Relaxed surfaces of TiSi (P213)

Miller indices refer to the conventional cell with roughly a = 4.9 Å. A slab's termination, or an adsorbate's site, needn't be the most stable one. Unless it was free, the lattice is the bulk crystal's, which may come from another functional.

A (100) slab (24 Si and 24 Ti atoms), relaxed in r2SCAN with the first 20 atoms held:
48
Lattice="4.9593 0 0 0 9.9186 0 0 0 29.6463" pbc="T T F"
Ti 0.71 4.25 12.309
Ti 0.71 9.209 12.309
Si 3.258 3.258 12.378
Si 3.258 8.217 12.378
Si 0.778 1.702 13.301
Si 0.778 6.661 13.301
Ti 3.189 0.71 13.37
Ti 3.189 5.669 13.37
Ti 4.25 3.189 14.789
Ti 4.25 8.149 14.789
Si 1.702 4.181 14.857
Si 1.702 9.141 14.857
Si 4.181 0.778 15.781
Ti 1.77 1.77 15.849
Si 4.181 5.737 15.781
Ti 1.77 6.729 15.849
Si 3.258 3.258 17.337
Ti 0.71 4.25 17.269
Si 3.258 8.217 17.337
Ti 0.71 9.209 17.269
Si 3.635 8.168 7.23
Ti 1.222 8.232 7.849
Ti 3.166 0.541 8.373
Ti 3.141 5.897 8.374
Si 0.655 0.876 8.648
Si 0.644 5.816 8.699
Ti 4.633 3.26 9.726
Ti 4.328 8.246 9.803
Si 2.204 4.26 10.162
Si 1.928 9.226 10.181
Si 4.255 0.921 10.831
Ti 1.846 1.835 10.866
Si 4.198 5.853 10.882
Ti 1.792 6.774 10.882
Si 0.659 6.738 18.101
Ti 3.336 0.688 18.303
Si 0.988 1.683 18.337
Ti 3.148 5.681 18.374
Si 1.842 3.672 19.597
Ti 4.34 3.166 19.666
Ti 4.112 8.046 19.808
Si 1.621 8.687 19.852
Si 4.9 0.666 20.429
Ti 1.473 6.034 20.549
Ti 2.357 1.435 20.716
Si 4.023 5.657 20.994
Si 2.766 3.844 21.902
Ti 0.35 3.442 21.955

A (100) slab (12 Si and 12 Ti atoms), relaxed in r2SCAN with the first 8 atoms held:
24
Lattice="4.9593 0 0 0 4.9593 0 0 0 28.1586" pbc="T T F"
Ti 0.71 0.71 12.309
Si 1.702 3.258 12.378
Si 3.258 0.778 13.301
Ti 4.25 3.189 13.37
Ti 1.77 4.25 14.789
Si 0.778 1.702 14.857
Ti 3.189 1.77 15.849
Si 4.181 4.181 15.781
Ti 0.511 4.804 7.572
Si 1.232 2.314 7.708
Ti 3.724 2.803 8.421
Si 2.98 0.349 8.532
Si 0.409 1.223 9.771
Ti 1.2 3.79 9.972
Ti 2.998 1.734 10.838
Si 3.643 4.222 10.895
Ti 0.518 0.745 17.32
Si 1.163 3.217 17.263
Ti 3.68 3.649 18.186
Si 2.889 1.256 18.388
Si 0.5 2.131 19.627
Ti 1.245 4.636 19.738
Si 3.712 0.166 20.451
Ti 2.99 2.635 20.587

A (201) slab (20 Si and 20 Ti atoms), relaxed in r2SCAN with the first 16 atoms held:
40
Lattice="4.9593 0 0 0 11.0894 0 0 0 27.0287" pbc="T T F"
Si 3.258 8.806 11.503
Si 1.702 0.348 11.786
Ti 3.189 4.118 12.008
Ti 1.77 6.81 12.168
Ti 4.25 10.933 12.642
Ti 0.71 2.535 12.803
Si 4.181 6.306 13.025
Si 0.778 8.937 13.308
Si 3.258 2.153 13.721
Si 1.702 4.784 14.004
Ti 3.189 8.554 14.226
Ti 1.77 0.157 14.386
Ti 4.25 4.279 14.86
Ti 0.71 6.971 15.021
Si 4.181 10.741 15.243
Si 0.778 2.283 15.526
Si 1.538 1.538 7.754
Ti 3.909 2.152 8.4
Si 0.289 11.071 8.864
Si 4.495 4.447 9.305
Ti 2.047 5.179 9.375
Ti 2.839 10.793 9.591
Si 2.095 7.687 9.66
Ti 1.184 2.408 10.158
Ti 4.457 6.686 10.412
Ti 0.608 9.371 10.674
Si 3.621 1.777 10.983
Si 0.728 4.636 11.475
Si 3.208 6.453 15.554
Si 1.141 9.312 16.046
Ti 3.087 1.719 16.355
Ti 1.977 4.404 16.616
Ti 3.664 8.682 16.871
Ti 0.36 0.297 17.438
Si 4.575 3.402 17.368
Ti 4.527 5.911 17.654
Si 2.015 6.643 17.723
Si 2.769 0.019 18.165
Ti 1.429 8.938 18.629
Si 4.017 9.552 19.274

A (210) slab (20 Si and 20 Ti atoms), relaxed in r2SCAN with the first 10 atoms held:
40
Lattice="4.9593 0 0 0 11.0894 0 0 0 24.2674" pbc="T T F"
Si 3.258 1.044 10.264
Si 0.778 0.065 11.786
Ti 1.77 5.701 11.816
Ti 0.71 8.554 11.977
Si 1.702 2.979 12.069
Si 4.181 4.784 12.199
Ti 3.189 10.298 12.29
Ti 4.25 2.061 12.451
Si 3.258 7.697 12.482
Si 0.778 6.719 14.004
Ti 1.715 3.517 7.5
Si 0.488 8.694 7.534
Si 4.219 3.058 7.782
Ti 4.947 6.094 7.778
Ti 2.963 8.199 7.843
Ti 4.708 0.079 7.968
Si 2.35 1.103 8.011
Si 2.464 5.733 8.445
Ti 1.844 10.147 9.529
Si 1.334 7.524 9.688
Ti 0.698 1.91 9.799
Si 0.563 4.509 9.766
Si 4.307 9.503 9.906
Ti 3.032 3.7 10.037
Ti 3.991 6.675 10.276
Ti 1.512 1.087 13.991
Ti 0.552 4.062 14.23
Si 1.828 9.349 14.362
Si 3.042 3.253 14.502
Ti 3.178 5.852 14.468
Si 3.813 0.239 14.579
Ti 4.324 8.705 14.739
Si 4.944 2.029 15.822
Si 4.83 6.659 16.256
Ti 2.228 7.684 16.299
Ti 0.483 10.653 16.424
Ti 2.468 1.669 16.49
Si 1.74 4.705 16.485
Si 2.968 10.158 16.734
Ti 4.195 4.245 16.767

A (110) slab (12 Si and 12 Ti atoms), relaxed in r2SCAN with the first 10 atoms held:
24
Lattice="4.9593 0 0 0 7.0135 0 0 0 24.7732" pbc="T T F"
Si 4.181 0 10.41
Si 1.702 5.26 10.857
Si 0.778 2.407 11.51
Ti 4.25 4.51 11.51
Ti 3.189 1.753 12.26
Ti 0.71 0 12.514
Ti 1.77 4.257 13.263
Si 3.258 6.36 13.263
Si 4.181 3.507 13.916
Si 1.702 1.753 14.364
Si 1.989 0.384 7.277
Ti 4.452 0.776 7.969
Si 0.823 5.581 8.189
Ti 3.322 5.287 8.751
Ti 1.366 3.302 9.181
Si 3.861 2.664 9.643
Ti 1.8 0.703 9.839
Ti 4.279 1.051 14.934
Si 1.382 6.103 15.13
Ti 3.846 5.465 15.592
Ti 0.843 3.48 16.022
Si 3.302 3.186 16.584
Ti 1.973 0.977 16.805
Si 4.469 1.37 17.497
